Relaxed structures from a DFT study of the gas-phase oxygen transfer Ru(dmbd)(CO)2 + N2O → RuO(dmbd)(CO)2 + N2; dmbd: 2,3-dimethylbutadiene

They can include metastable forms and fragments. Learned potentials proposed many of the starting structures.

A free molecule (8 C, 10 H, 3 O and 1 Ru atoms, singlet), relaxed in ωB97X-D3(BJ):
22
pbc="F F F"
Ru 0.968 -0.362 -1.335
C -0.731 -1.404 -0.215
H -0.48 -2.406 0.141
H -1.691 -1.33 -0.727
C -0.19 -0.289 0.469
C 0.66 -0.524 1.705
H 1.493 0.187 1.778
H 0.032 -0.41 2.606
H 1.073 -1.542 1.706
C -0.814 1.076 0.323
C -1.967 1.27 -0.337
H -2.372 2.279 -0.457
H -2.55 0.455 -0.772
C -0.056 2.236 0.921
H -0.565 3.184 0.699
H 0.023 2.14 2.015
H 0.962 2.281 0.504
C 2.06 -1.791 -0.923
O 2.782 -2.643 -0.667
C -0.013 -1.434 -2.567
O -0.562 -2.023 -3.383
O 1.938 1.052 -1.483

A free molecule (8 C, 10 H, 3 O and 1 Ru atoms, triplet), relaxed in ωB97X-D3(BJ):
22
pbc="F F F"
Ru -0.624 0.903 -0.752
C 0.359 -0.808 -1.664
H 1.047 -0.614 -2.492
H -0.376 -1.592 -1.863
C 0.88 -0.62 -0.34
C 2.335 -0.299 -0.115
H 2.492 0.408 0.71
H 2.767 0.138 -1.025
H 2.891 -1.225 0.115
C -0.091 -0.631 0.721
C -1.459 -0.847 0.345
H -2.205 -0.717 1.135
H -1.712 -1.619 -0.384
C 0.283 -0.35 2.156
H 0.636 -1.281 2.63
H -0.595 -0.004 2.721
H 1.076 0.402 2.252
C -1.254 2.195 0.591
O -1.642 2.892 1.403
C -2.169 0.841 -1.937
O -3.073 0.712 -2.617
O 0.434 2.117 -1.59

The reactants' complex (8 C, 10 H, 2 N, 3 O and 1 Ru atoms, singlet), relaxed in ωB97X-D3(BJ):
24
pbc="F F F"
Ru 0.497 -0.291 1.013
C -0.215 -1.991 0.008
H -0.959 -2.638 0.487
H 0.588 -2.564 -0.468
C -0.753 -0.823 -0.68
C -2.237 -0.613 -0.844
H -2.788 -1.149 -0.058
H -2.528 0.446 -0.806
H -2.568 -1.02 -1.815
C 0.227 0.106 -1.125
C 1.606 -0.231 -0.85
H 2.338 0.56 -1.047
H 1.975 -1.232 -1.089
C -0.138 1.443 -1.723
H -1.052 1.871 -1.288
H -0.3 1.335 -2.809
H 0.683 2.163 -1.588
C 1.866 -1.156 2.016
O 2.669 -1.79 2.53
C -0.887 -0.405 2.322
O -1.744 -0.523 3.075
N 0.965 1.741 1.433
N 1.234 2.812 1.576
O 1.521 3.948 1.729
